Relaxed structures from a DFT study of interstitial H in amorphous In-Ga-Zn oxide (In:Ga:Zn = 4:2:3)

They can include metastable forms and reference structures, such as a clean host or a free molecule. Learned potentials proposed many of the starting structures, and made any amorphous part.

A periodic cell (Ga16HIn32O96Zn24, charge +1), relaxed in r2SCAN:
169
Lattice="13.0016 0 0 0 13.0016 0 0 0 13.0016" pbc="T T T"
Ga 11.268 10.192 0.016
O 8.556 1.009 0.099
In 5.166 1.874 0.239
O 7.885 8.63 0.249
In 7.528 10.692 0.303
Zn 10.03 4.421 0.409
O 9.793 6.318 0.543
O 1.4 12.54 0.621
O 12.355 1.732 0.812
O 3.251 2.406 0.84
O 4.515 7.888 0.872
Ga 2.214 3.896 1.046
O 5.877 5.064 1.024
O 11.156 11.889 0.972
Ga 4.236 9.686 1.207
O 3.001 5.493 1.315
Zn 1.832 7.072 1.391
O 10.688 9.284 1.523
O 5.692 10.751 1.476
Zn 12.67 12.93 1.491
Ga 4.609 6.239 1.696
O 6.032 0.987 1.829
O 12.904 6.948 1.84
In 8.915 7.741 1.89
In 8.07 0.969 2.11
Ga 12.496 3.013 2.107
O 10.977 4.088 2.086
O 8.185 11.717 2.057
O 2.837 10.308 2.194
Zn 5.091 12.416 2.348
Zn 2.055 12.056 2.379
O 1.087 3.801 2.489
Ga 11.994 8.416 2.505
Zn 9.98 11.071 2.503
O 8.255 3.066 2.567
H 0.032 6.403 2.659
In 6.795 4.494 2.933
O 7.671 6.461 2.964
O 3.402 0.133 3.139
O 2.365 7.513 3.232
O 9.695 0.769 3.393
Zn 10.981 5.6 3.411
O 10.634 7.49 3.405
O 8.63 9.328 3.38
O 0.318 12.369 3.392
O 4.981 6.151 3.484
Zn 2.049 9.315 3.626
O 0.058 9.46 3.566
Zn 3.874 1.947 3.758
In 10.008 2.844 3.795
O 12.255 2.412 3.879
O 5.33 3.18 3.882
In 7.203 10.758 3.878
O 5.632 12.046 4.181
O 12.772 5.679 4.263
Ga 12.507 11.006 4.404
O 10.681 11.089 4.351
Zn 0.529 0.957 4.589
In 6.546 7.176 4.593
O 2.114 2.309 4.745
In 0.818 3.92 4.665
O 9.92 4.725 4.722
In 3.33 6.588 4.745
O 6.126 9.215 4.774
In 9.803 8.69 4.985
In 3.662 12.2 5.094
O 6.972 4.806 5.159
O 2.904 10.195 5.22
In 9.928 12.934 5.333
O 7.974 12.019 5.514
O 4.498 1.112 5.591
Ga 5.971 3.252 5.613
Zn 6.33 0.151 5.755
O 9.978 2.094 5.811
O 2.216 5.198 5.77
O 8.408 7.16 5.848
Ga 8.637 5.252 5.878
In 12.9 6.778 5.942
O 1.811 0.002 6.025
O 12.082 0.385 6.049
O 4.849 7.241 6.046
O 12.948 10.689 6.224
O 11.379 8.1 6.262
O 1.527 7.938 6.438
In 4.835 9.483 6.389
O 6.931 1.908 6.552
O 12.889 3.346 6.61
In 2.84 1.767 6.687
Ga 11.597 2.1 6.742
Ga 1.819 9.777 6.701
O 9.358 9.784 6.764
O 4.96 11.622 6.838
O 4.928 3.566 7.1
Zn 3.386 4.661 7.185
Ga 0.47 12.351 7.155
Zn 8.456 11.405 7.391
O 8.747 4.385 7.462
O 9.424 0.082 7.557
In 8.739 2.251 7.581
In 8.242 8.232 7.729
In 11.491 9.619 7.696
O 12.964 6.027 7.925
O 6.219 8.983 7.925
O 3.282 9.142 7.871
Zn 5.411 7.014 7.954
O 1.665 11.092 8.019
O 2.315 3.178 8.142
O 3.745 0.957 8.484
O 10.732 2.31 8.475
In 0.52 4.095 8.501
O 3.821 6.094 8.495
O 7.17 6.64 8.52
In 1.914 7.304 8.521
Ga 4.737 12.421 8.474
O 12.95 0.3 8.623
In 5.654 2.324 8.686
O 9.952 8.308 8.996
O 12.904 8.534 9.03
O 6.271 0.294 9.05
O 11.054 11.093 9.111
In 10.865 0.23 9.172
O 8.011 10.674 9.244
In 11.513 6.862 9.271
In 8.122 5.1 9.396
Ga 2.602 10.266 9.428
O 7.61 2.96 9.467
O 4.318 11.095 9.742
O 10.112 5.463 9.829
In 6.103 9.842 9.834
Zn 2.822 2.063 9.85
O 1.816 5.444 9.916
Zn 10.741 3.67 10.024
O 4.329 3.314 10.07
Ga 3.625 5.014 10.053
O 12.616 3.582 10.237
O 2.405 8.521 10.216
Zn 7.56 12.435 10.212
In 9.762 9.99 10.315
Zn 0.615 12.666 10.339
O 9.118 0.514 10.502
O 1.435 10.998 10.747
O 5.657 8.279 11.038
O 1.599 1.293 11.071
O 11.857 0.472 11.185
O 12.403 6.705 11.202
In 0.409 8.682 11.218
In 8.246 2.289 11.445
O 7.386 5.665 11.38
O 6.559 11.264 11.508
O 4.41 5.719 11.559
O 11.051 8.927 11.602
Zn 0.946 5.61 11.7
In 12.896 2.322 11.838
In 3.736 7.848 11.814
Zn 4.622 11.594 11.788
O 10.025 3.297 11.865
Zn 7.142 7.463 11.98
O 6.407 3.042 12.131
O 4.255 0.37 12.183
Ga 5.957 4.84 12.183
O 9.499 10.993 12.176
Zn 10.865 7.079 12.273
In 10.207 0.023 12.401
O 1.777 7.341 12.481
O 3.576 10.08 12.487
O 0.967 3.978 12.686
Zn 1.732 10.845 12.714
Zn 2.483 0.882 12.787
O 0.104 9.809 12.985

A periodic cell (Ga16HIn32O96Zn24, charge +1), relaxed in HSE06:
169
Lattice="13.0016 0 0 0 13.0016 0 0 0 13.0016" pbc="T T T"
Ga 11.249 10.184 0.002
O 8.589 1.026 0.094
In 5.166 1.864 0.236
O 7.874 8.629 0.271
In 7.518 10.68 0.309
Zn 10 4.419 0.44
O 9.789 6.323 0.57
O 1.417 12.538 0.625
O 12.387 1.745 0.81
O 3.26 2.419 0.807
O 4.499 7.889 0.871
O 11.159 11.892 0.942
Ga 2.214 3.893 1.047
O 5.892 5.078 1.019
Ga 4.222 9.69 1.201
O 3.007 5.485 1.322
Zn 1.835 7.057 1.399
O 5.671 10.763 1.434
O 10.701 9.29 1.527
Zn 12.678 12.927 1.468
Ga 4.614 6.239 1.682
O 6.054 0.985 1.808
O 12.919 6.966 1.892
In 8.907 7.743 1.902
In 8.079 0.989 2.088
Ga 12.505 3.015 2.113
O 10.986 4.083 2.095
O 8.18 11.707 2.053
O 2.839 10.303 2.204
Zn 2.069 12.059 2.382
Zn 5.123 12.417 2.362
O 1.101 3.787 2.501
Ga 11.984 8.425 2.531
Zn 9.987 11.088 2.49
O 8.255 3.088 2.553
H 0.054 6.438 2.715
In 6.791 4.499 2.938
O 7.663 6.472 2.973
O 3.423 0.119 3.159
O 2.387 7.508 3.249
O 9.664 0.801 3.395
Zn 11.002 5.596 3.427
O 10.629 7.488 3.41
O 8.642 9.323 3.403
O 0.326 12.374 3.386
O 4.997 6.147 3.468
Zn 2.051 9.308 3.632
O 0.054 9.474 3.573
Zn 3.869 1.941 3.797
In 10.001 2.857 3.791
O 12.253 2.427 3.881
O 5.335 3.174 3.894
In 7.238 10.76 3.915
O 5.653 12.032 4.191
O 12.786 5.684 4.302
O 10.69 11.149 4.33
Ga 12.506 11.023 4.404
Zn 0.519 0.956 4.59
In 6.545 7.188 4.586
In 0.821 3.918 4.677
O 9.91 4.726 4.718
In 3.358 6.55 4.721
O 2.099 2.301 4.772
O 6.149 9.22 4.795
In 9.786 8.645 5
O 6.973 4.802 5.148
In 3.678 12.188 5.1
O 2.912 10.189 5.232
In 9.931 12.956 5.319
O 7.997 12.024 5.516
O 4.487 1.098 5.612
Ga 5.985 3.251 5.618
O 2.255 5.179 5.749
Zn 6.341 0.152 5.752
O 9.983 2.1 5.804
Ga 8.628 5.242 5.875
O 8.398 7.148 5.857
O 12.086 0.4 6.04
In 12.892 6.778 5.976
O 4.851 7.243 6.022
O 1.819 12.98 6.035
O 12.927 10.693 6.224
O 11.377 8.099 6.264
In 4.846 9.48 6.397
O 6.95 1.904 6.531
O 1.496 7.941 6.495
O 12.877 3.358 6.62
In 2.824 1.733 6.696
Ga 11.595 2.103 6.743
Ga 1.835 9.768 6.71
O 9.351 9.757 6.758
O 4.961 11.614 6.843
O 4.961 3.566 7.114
Ga 0.462 12.336 7.146
Zn 3.395 4.635 7.19
Zn 8.494 11.397 7.388
O 9.434 0.09 7.546
O 8.72 4.373 7.453
In 8.741 2.253 7.569
In 8.235 8.22 7.734
In 11.487 9.611 7.696
O 12.954 6.023 7.944
Zn 5.414 6.999 7.93
O 6.224 8.972 7.93
O 3.296 9.143 7.873
O 1.645 11.067 8.017
O 2.3 3.166 8.124
O 3.742 0.953 8.485
O 10.723 2.306 8.469
In 0.518 4.096 8.501
O 3.816 6.09 8.488
O 7.171 6.628 8.511
In 1.923 7.303 8.532
Ga 4.742 12.426 8.471
O 12.926 0.281 8.606
In 5.657 2.331 8.693
O 9.937 8.303 8.995
O 6.263 0.31 9.05
O 12.868 8.53 9.053
O 11.02 11.09 9.086
In 10.855 0.232 9.164
O 8.005 10.663 9.245
In 11.5 6.864 9.28
In 8.118 5.096 9.39
Ga 2.605 10.276 9.427
O 7.606 2.965 9.468
O 4.334 11.091 9.728
Zn 2.826 2.072 9.839
O 10.108 5.454 9.78
In 6.1 9.837 9.828
O 1.824 5.447 9.911
Zn 10.744 3.671 10.034
O 4.327 3.326 10.051
Ga 3.634 5.026 10.053
O 12.621 3.57 10.231
O 2.383 8.53 10.212
Zn 7.553 12.426 10.202
In 9.758 9.988 10.303
Zn 0.615 12.697 10.323
O 9.107 0.516 10.499
O 1.484 11.06 10.729
O 5.64 8.296 11.043
O 1.599 1.315 11.07
O 11.841 0.497 11.175
O 12.383 6.697 11.21
In 0.395 8.645 11.212
In 8.243 2.292 11.442
O 7.371 5.674 11.367
O 6.569 11.246 11.508
O 4.417 5.726 11.555
O 11.005 8.912 11.603
Zn 0.941 5.605 11.691
In 12.908 2.329 11.839
In 3.724 7.859 11.816
Zn 4.635 11.579 11.791
O 9.98 3.336 11.859
Zn 7.116 7.47 11.989
O 6.401 3.036 12.136
O 4.268 0.355 12.198
Ga 5.961 4.837 12.181
O 9.497 10.99 12.162
Zn 10.843 7.084 12.287
In 10.2 0.009 12.376
O 1.776 7.337 12.478
O 3.563 10.07 12.484
O 0.961 3.983 12.696
Zn 1.72 10.857 12.681
Zn 2.494 0.877 12.774
O 0.084 9.825 12.906

A periodic cell (Ga16HIn32O96Zn24, charge +1), relaxed in r2SCAN:
169
Lattice="13.0016 0 0 0 13.0016 0 0 0 13.0016" pbc="T T T"
O 8.59 1.013 0.111
Ga 11.243 10.205 0.062
In 5.156 1.913 0.223
Zn 10.03 4.441 0.213
O 7.853 8.671 0.174
In 7.529 10.745 0.277
O 1.483 12.565 0.661
O 12.437 1.784 0.803
O 9.878 6.271 0.772
O 4.611 7.914 0.836
O 3.255 2.419 0.902
O 11.216 11.984 0.944
O 5.864 5.022 1.004
Ga 2.215 3.907 1.099
Ga 4.265 9.694 1.217
O 12.683 7.256 1.308
O 2.973 5.527 1.372
Zn 1.571 6.931 1.476
O 5.716 10.77 1.5
Zn 12.757 12.987 1.456
Ga 4.61 6.255 1.608
O 10.622 9.432 1.64
O 6.024 0.987 1.787
In 8.904 7.939 1.815
O 10.827 3.971 1.975
In 8.049 0.943 2.114
Ga 12.462 3.101 2.077
O 8.198 11.671 2.082
O 2.872 10.22 2.259
Zn 5.06 12.437 2.327
Zn 2.047 11.942 2.407
O 1.025 3.935 2.512
Ga 11.964 8.376 2.508
Zn 10.102 11.52 2.515
O 8.192 2.956 2.756
In 6.754 4.476 2.929
Zn 10.074 5.661 2.868
O 7.939 6.318 2.912
O 3.372 0.096 3.135
O 9.748 0.614 3.347
O 2.174 7.356 3.341
O 5.135 6.261 3.376
O 10.618 7.487 3.422
O 0.296 12.304 3.384
O 8.309 9.043 3.549
O 0.057 9.383 3.593
Zn 3.841 1.921 3.74
Zn 2.056 9.205 3.654
O 12.248 2.399 3.824
In 10.054 2.771 3.773
In 7.154 10.761 3.845
O 5.218 3.239 3.875
O 5.662 12.146 4.156
O 10.65 11 4.349
In 6.716 7.364 4.416
Ga 12.498 10.931 4.404
Zn 0.513 0.909 4.545
O 9.995 4.755 4.624
O 12.454 5.472 4.591
O 5.881 9.28 4.609
O 2.071 2.253 4.708
In 0.824 3.887 4.676
H 11.497 5.171 4.746
In 3.469 6.516 4.665
In 9.852 8.727 4.965
O 7.022 4.723 5.084
In 3.677 12.187 5.084
O 2.877 10.186 5.222
In 9.922 12.87 5.364
O 7.973 11.955 5.518
O 4.471 1.137 5.59
Ga 5.964 3.234 5.576
O 2.246 5.191 5.694
Zn 6.34 0.136 5.758
O 10.002 2.055 5.778
Ga 8.652 5.224 5.802
O 8.414 7.131 5.825
O 12.072 0.334 5.998
In 12.936 6.82 6.016
O 4.944 7.21 5.975
O 1.812 12.969 6.024
O 12.925 10.659 6.226
O 11.396 8.115 6.279
In 4.819 9.453 6.374
O 6.927 1.883 6.519
O 1.54 7.943 6.53
O 12.936 3.253 6.631
In 2.797 1.741 6.679
Ga 11.624 2.029 6.749
Ga 1.827 9.777 6.716
O 9.378 9.754 6.777
O 4.975 11.625 6.805
O 4.998 3.637 7.092
Zn 3.406 4.673 7.148
Ga 0.454 12.314 7.127
O 8.741 4.358 7.387
Zn 8.448 11.348 7.41
O 9.427 0.033 7.543
In 8.74 2.229 7.535
In 8.289 8.184 7.721
O 6.281 8.989 7.847
In 11.498 9.575 7.76
Zn 5.467 6.961 7.854
O 3.316 9.172 7.888
O 12.983 6.031 7.988
O 1.609 11.059 8.034
O 2.363 3.196 8.116
O 10.718 2.247 8.439
Ga 4.782 12.437 8.44
O 3.777 0.97 8.472
In 0.561 4.099 8.491
O 3.847 6.116 8.461
O 12.924 0.316 8.559
In 5.677 2.331 8.633
O 7.181 6.649 8.57
In 1.928 7.325 8.589
O 6.326 0.299 8.999
O 9.971 8.268 9.031
O 12.882 8.503 9.136
In 10.859 0.173 9.17
O 11.059 11.045 9.179
O 8.057 10.63 9.28
O 7.634 2.944 9.431
In 8.14 5.067 9.35
In 11.515 6.819 9.415
Ga 2.643 10.326 9.426
O 10.13 5.362 9.71
O 4.399 11.104 9.697
In 6.131 9.824 9.776
Zn 2.897 2.096 9.855
Zn 10.763 3.591 9.933
O 1.885 5.451 9.926
O 4.399 3.344 10.045
Ga 3.702 5.047 10.027
O 12.634 3.591 10.209
Zn 7.573 12.403 10.19
O 2.386 8.61 10.25
Zn 0.674 12.793 10.273
In 9.8 9.893 10.402
O 9.124 0.493 10.492
O 1.723 11.307 10.722
O 5.652 8.282 10.987
O 11.886 0.524 11.146
O 1.635 1.399 11.07
O 12.446 6.619 11.288
In 0.403 8.596 11.309
In 8.24 2.249 11.41
O 7.454 5.655 11.386
O 6.558 11.284 11.496
O 4.46 5.735 11.557
Zn 1.06 5.607 11.712
Zn 4.61 11.636 11.729
In 12.915 2.374 11.83
O 10.038 3.246 11.774
In 3.749 7.896 11.823
O 11.011 8.814 11.773
Zn 7.139 7.468 11.903
O 4.266 0.429 12.125
O 6.44 3.041 12.122
Ga 6.003 4.841 12.158
O 9.533 11.017 12.196
In 10.249 0.057 12.366
O 1.837 7.332 12.505
O 3.612 10.117 12.507
Zn 1.778 10.935 12.626
O 0.99 3.999 12.723
Zn 2.5 0.911 12.775
Zn 11.356 7.067 12.832
O 0.091 10.019 12.798

A periodic cell (Ga16HIn32O96Zn24, charge +1), relaxed in HSE06:
169
Lattice="13.0016 0 0 0 13.0016 0 0 0 13.0016" pbc="T T T"
O 8.523 0.928 0.017
In 5.187 1.882 0.273
O 7.887 8.632 0.274
In 7.557 10.697 0.3
O 1.492 12.515 0.625
Zn 9.623 4.193 0.662
O 12.509 1.686 0.799
O 9.887 6.193 0.847
O 3.282 2.418 0.872
O 4.554 7.903 0.866
O 11.165 11.935 0.908
O 5.809 5.058 1.018
Ga 2.25 3.901 1.088
Ga 4.259 9.697 1.19
O 2.936 5.545 1.343
O 5.689 10.806 1.369
Zn 12.741 12.857 1.44
Zn 1.528 6.917 1.472
O 12.567 7.077 1.458
O 10.639 9.386 1.533
Ga 4.563 6.261 1.681
O 6.09 1.051 1.868
In 8.886 7.763 1.929
In 8.116 1.03 2.014
O 11.092 3.973 2.041
Ga 12.607 2.934 2.101
O 8.197 11.726 2.062
O 8.419 3.297 2.175
O 2.919 10.256 2.271
Zn 2.131 12.01 2.372
Zn 5.191 12.424 2.356
O 1.107 3.866 2.539
Zn 11.321 5.827 2.519
Ga 11.974 8.491 2.467
Zn 10.003 11.104 2.467
In 6.831 4.509 2.849
O 7.563 6.513 2.932
O 3.469 0.108 3.135
O 9.568 0.985 3.423
O 2 7.405 3.366
O 10.677 7.493 3.385
O 0.392 12.371 3.368
O 4.88 6.23 3.48
O 8.657 9.302 3.453
O 0.034 9.538 3.499
Zn 2.014 9.273 3.614
Zn 3.925 1.931 3.749
In 10.109 2.975 3.76
O 5.413 3.163 3.816
O 12.322 2.366 3.869
In 7.285 10.754 3.96
O 5.681 12.005 4.184
O 10.707 11.297 4.277
Ga 12.505 11.061 4.386
O 12.373 5.447 4.535
Zn 0.588 0.926 4.59
In 6.493 7.188 4.579
In 0.799 3.866 4.7
O 10.031 4.84 4.662
H 11.337 5.167 4.742
In 3.264 6.619 4.737
O 2.168 2.32 4.754
O 6.149 9.22 4.814
O 7.062 4.745 5.045
In 9.81 8.526 5.004
In 3.701 12.173 5.074
O 2.913 10.166 5.221
In 9.936 0.024 5.296
O 8.019 12.049 5.525
O 4.535 1.091 5.565
Ga 6.007 3.26 5.562
O 2.104 5.246 5.749
Zn 6.356 0.147 5.753
O 10.039 2.163 5.795
Ga 8.684 5.238 5.822
O 8.372 7.122 5.85
O 12.116 0.396 6.025
In 12.945 6.734 6.009
O 4.81 7.236 6.021
O 1.857 12.989 6.03
O 12.935 10.688 6.193
O 11.432 8.075 6.254
In 4.839 9.487 6.402
O 1.51 7.934 6.515
O 6.943 1.935 6.564
O 12.906 3.322 6.649
In 2.888 1.751 6.671
O 9.372 9.715 6.729
Ga 1.836 9.768 6.702
Ga 11.628 2.068 6.785
O 4.962 11.618 6.829
O 4.891 3.57 6.994
Ga 0.476 12.331 7.122
Zn 3.336 4.665 7.151
O 8.689 4.386 7.407
Zn 8.568 11.377 7.377
O 9.474 0.094 7.511
In 8.78 2.279 7.557
In 8.228 8.216 7.731
In 11.499 9.565 7.698
Zn 5.392 7.016 7.939
O 6.216 8.964 7.924
O 3.295 9.155 7.886
O 12.964 6.015 7.997
O 1.621 11.052 8.01
O 2.309 3.172 8.109
O 3.8 0.97 8.455
O 10.736 2.291 8.487
In 0.514 4.078 8.533
O 3.788 6.098 8.461
O 7.151 6.632 8.524
Ga 4.783 12.423 8.467
O 12.934 0.295 8.574
In 5.689 2.333 8.588
In 1.881 7.305 8.58
O 6.311 0.3 9.021
O 9.948 8.259 8.98
In 10.873 0.204 9.15
O 12.853 8.489 9.11
O 11.022 11.048 9.083
O 8.047 10.604 9.232
O 7.603 2.97 9.429
In 8.113 5.097 9.38
In 11.48 6.82 9.382
Ga 2.627 10.289 9.419
O 10.104 5.369 9.713
O 4.375 11.093 9.718
Zn 2.888 2.096 9.814
In 6.119 9.821 9.829
O 1.841 5.42 9.929
O 4.394 3.349 9.977
Ga 3.658 5.028 10.024
Zn 10.728 3.632 10.155
O 2.363 8.552 10.24
Zn 7.589 12.381 10.165
O 12.614 3.563 10.266
In 9.801 9.898 10.322
Zn 0.666 12.755 10.279
O 9.128 0.495 10.456
O 1.615 11.192 10.7
O 5.617 8.287 11.038
O 1.671 1.351 11.062
O 11.874 0.517 11.152
O 12.397 6.611 11.27
In 0.376 8.568 11.273
In 8.19 2.245 11.384
O 7.37 5.687 11.387
O 6.602 11.231 11.49
O 4.4 5.719 11.551
Zn 0.995 5.573 11.712
O 10.992 8.796 11.69
In 12.97 2.32 11.847
In 3.701 7.86 11.848
Zn 4.666 11.579 11.794
O 9.864 3.309 11.917
Zn 7.096 7.489 11.995
O 6.393 3.044 12.137
O 9.537 10.982 12.125
O 4.321 0.356 12.241
Ga 5.949 4.844 12.172
In 10.222 0.017 12.329
O 1.765 7.326 12.518
O 3.576 10.072 12.487
Zn 1.747 10.879 12.611
O 1.006 3.961 12.733
Zn 11.156 7.002 12.696
Zn 2.537 0.876 12.775
O 0.073 9.916 12.824
Ga 11.227 10.192 12.975

A periodic cell (Ga16HIn32O96Zn24, charge +1), relaxed in r2SCAN:
169
Lattice="13.0016 0 0 0 13.0016 0 0 0 13.0016" pbc="T T T"
O 8.458 0.889 0.021
In 5.178 1.896 0.289
O 7.883 8.63 0.278
In 7.559 10.699 0.305
O 1.46 12.52 0.629
Zn 9.66 4.242 0.658
O 9.818 6.205 0.727
O 12.448 1.68 0.793
O 3.264 2.396 0.932
O 4.564 7.899 0.871
O 11.144 11.939 0.942
O 5.788 5.036 1.03
Ga 2.243 3.903 1.082
Ga 4.259 9.691 1.2
O 2.927 5.548 1.336
O 5.691 10.802 1.403
Zn 1.535 6.938 1.466
O 12.565 7.053 1.452
O 10.61 9.383 1.542
Zn 12.717 12.864 1.462
Ga 4.553 6.258 1.696
O 6.057 1.055 1.903
In 8.907 7.718 1.921
In 8.093 1.005 2.039
Ga 12.578 2.931 2.092
O 11.083 4.023 2.069
O 8.19 11.726 2.081
O 8.428 3.262 2.223
O 2.898 10.251 2.264
Zn 5.141 12.426 2.346
Ga 11.968 8.489 2.444
Zn 2.092 11.99 2.38
O 1.071 3.881 2.509
Zn 9.992 11.103 2.486
Zn 11.562 5.802 2.694
In 6.815 4.489 2.866
O 7.564 6.479 2.941
O 3.425 0.112 3.115
O 9.607 0.911 3.405
O 1.984 7.401 3.352
O 10.676 7.473 3.379
O 8.601 9.267 3.441
O 0.361 12.365 3.379
O 4.861 6.24 3.496
O 0.028 9.518 3.505
Zn 2.007 9.267 3.62
Zn 3.878 1.942 3.686
In 10.099 2.929 3.736
O 5.361 3.168 3.797
O 12.293 2.345 3.857
In 7.246 10.761 3.921
O 5.652 12.036 4.178
O 10.679 11.211 4.313
Ga 12.494 11.037 4.394
O 12.407 5.446 4.489
Zn 0.57 0.934 4.588
In 6.474 7.228 4.551
O 2.146 2.327 4.719
In 0.789 3.893 4.687
O 9.88 4.841 4.681
In 3.239 6.649 4.772
O 6.081 9.251 4.775
H 10.82 5.115 4.863
In 9.814 8.576 4.984
O 7.014 4.697 5.079
In 3.674 12.194 5.07
O 2.889 10.18 5.215
In 9.925 12.995 5.311
O 4.529 1.129 5.537
O 7.991 12.036 5.527
Ga 5.938 3.195 5.555
Zn 6.333 0.132 5.768
O 10.014 2.174 5.78
O 2.112 5.238 5.782
O 8.334 7.151 5.847
Ga 8.55 5.277 5.913
In 12.935 6.737 5.949
O 1.834 0.013 6.02
O 12.087 0.383 6.038
O 4.812 7.25 6.043
O 12.943 10.686 6.206
O 11.41 8.074 6.251
In 4.809 9.496 6.403
O 1.523 7.934 6.462
O 6.917 1.911 6.58
O 12.903 3.309 6.638
In 2.881 1.791 6.659
O 9.364 9.742 6.736
Ga 1.807 9.778 6.7
Ga 11.609 2.074 6.777
O 4.95 11.637 6.831
O 4.856 3.546 7.01
Ga 0.475 12.349 7.137
Zn 3.336 4.679 7.169
Zn 8.524 11.387 7.386
O 9.448 0.095 7.519
O 8.725 4.392 7.456
In 8.757 2.267 7.57
In 8.217 8.243 7.741
In 11.49 9.573 7.698
O 6.193 8.975 7.931
O 3.266 9.149 7.889
O 12.951 6.025 7.97
Zn 5.384 7.025 7.957
O 1.647 11.089 8.014
O 2.301 3.178 8.134
O 3.774 0.969 8.456
O 10.726 2.299 8.488
In 0.496 4.084 8.526
O 3.793 6.098 8.48
O 7.151 6.618 8.492
Ga 4.749 12.418 8.482
O 12.95 0.308 8.6
In 5.664 2.321 8.618
In 1.861 7.3 8.562
O 6.288 0.283 9.048
O 9.947 8.264 8.989
O 12.873 8.506 9.087
O 11.031 11.06 9.098
In 10.872 0.208 9.156
O 8.037 10.614 9.233
O 7.59 2.965 9.443
In 8.106 5.105 9.418
In 11.487 6.824 9.376
Ga 2.602 10.265 9.43
O 4.327 11.097 9.746
Zn 2.848 2.081 9.821
O 10.101 5.382 9.785
In 6.101 9.828 9.845
O 1.816 5.418 9.929
O 4.363 3.329 10.017
Ga 3.631 5.014 10.035
Zn 10.712 3.627 10.169
O 2.377 8.525 10.243
Zn 7.582 12.387 10.182
O 12.596 3.557 10.264
In 9.794 9.908 10.337
Zn 0.64 12.692 10.306
O 9.124 0.496 10.459
O 1.478 11.054 10.726
O 5.627 8.263 11.038
O 1.661 1.292 11.067
O 11.874 0.485 11.163
O 12.418 6.633 11.265
In 0.38 8.633 11.278
In 8.18 2.241 11.4
O 7.355 5.685 11.396
O 6.583 11.24 11.495
O 4.372 5.709 11.567
Zn 1 5.592 11.726
O 11.046 8.834 11.68
In 12.96 2.302 11.839
In 3.704 7.847 11.848
Zn 4.656 11.589 11.811
O 9.893 3.266 11.952
Zn 7.115 7.484 12.01
O 6.385 3.052 12.141
O 9.52 10.986 12.148
Ga 5.927 4.848 12.182
O 4.302 0.362 12.254
In 10.209 0.033 12.353
O 1.759 7.34 12.532
O 3.573 10.083 12.494
O 1.033 3.946 12.694
Zn 11.168 6.972 12.679
Zn 1.74 10.857 12.663
Zn 2.521 0.878 12.802
O 0.085 9.884 12.96
Ga 11.234 10.201 13
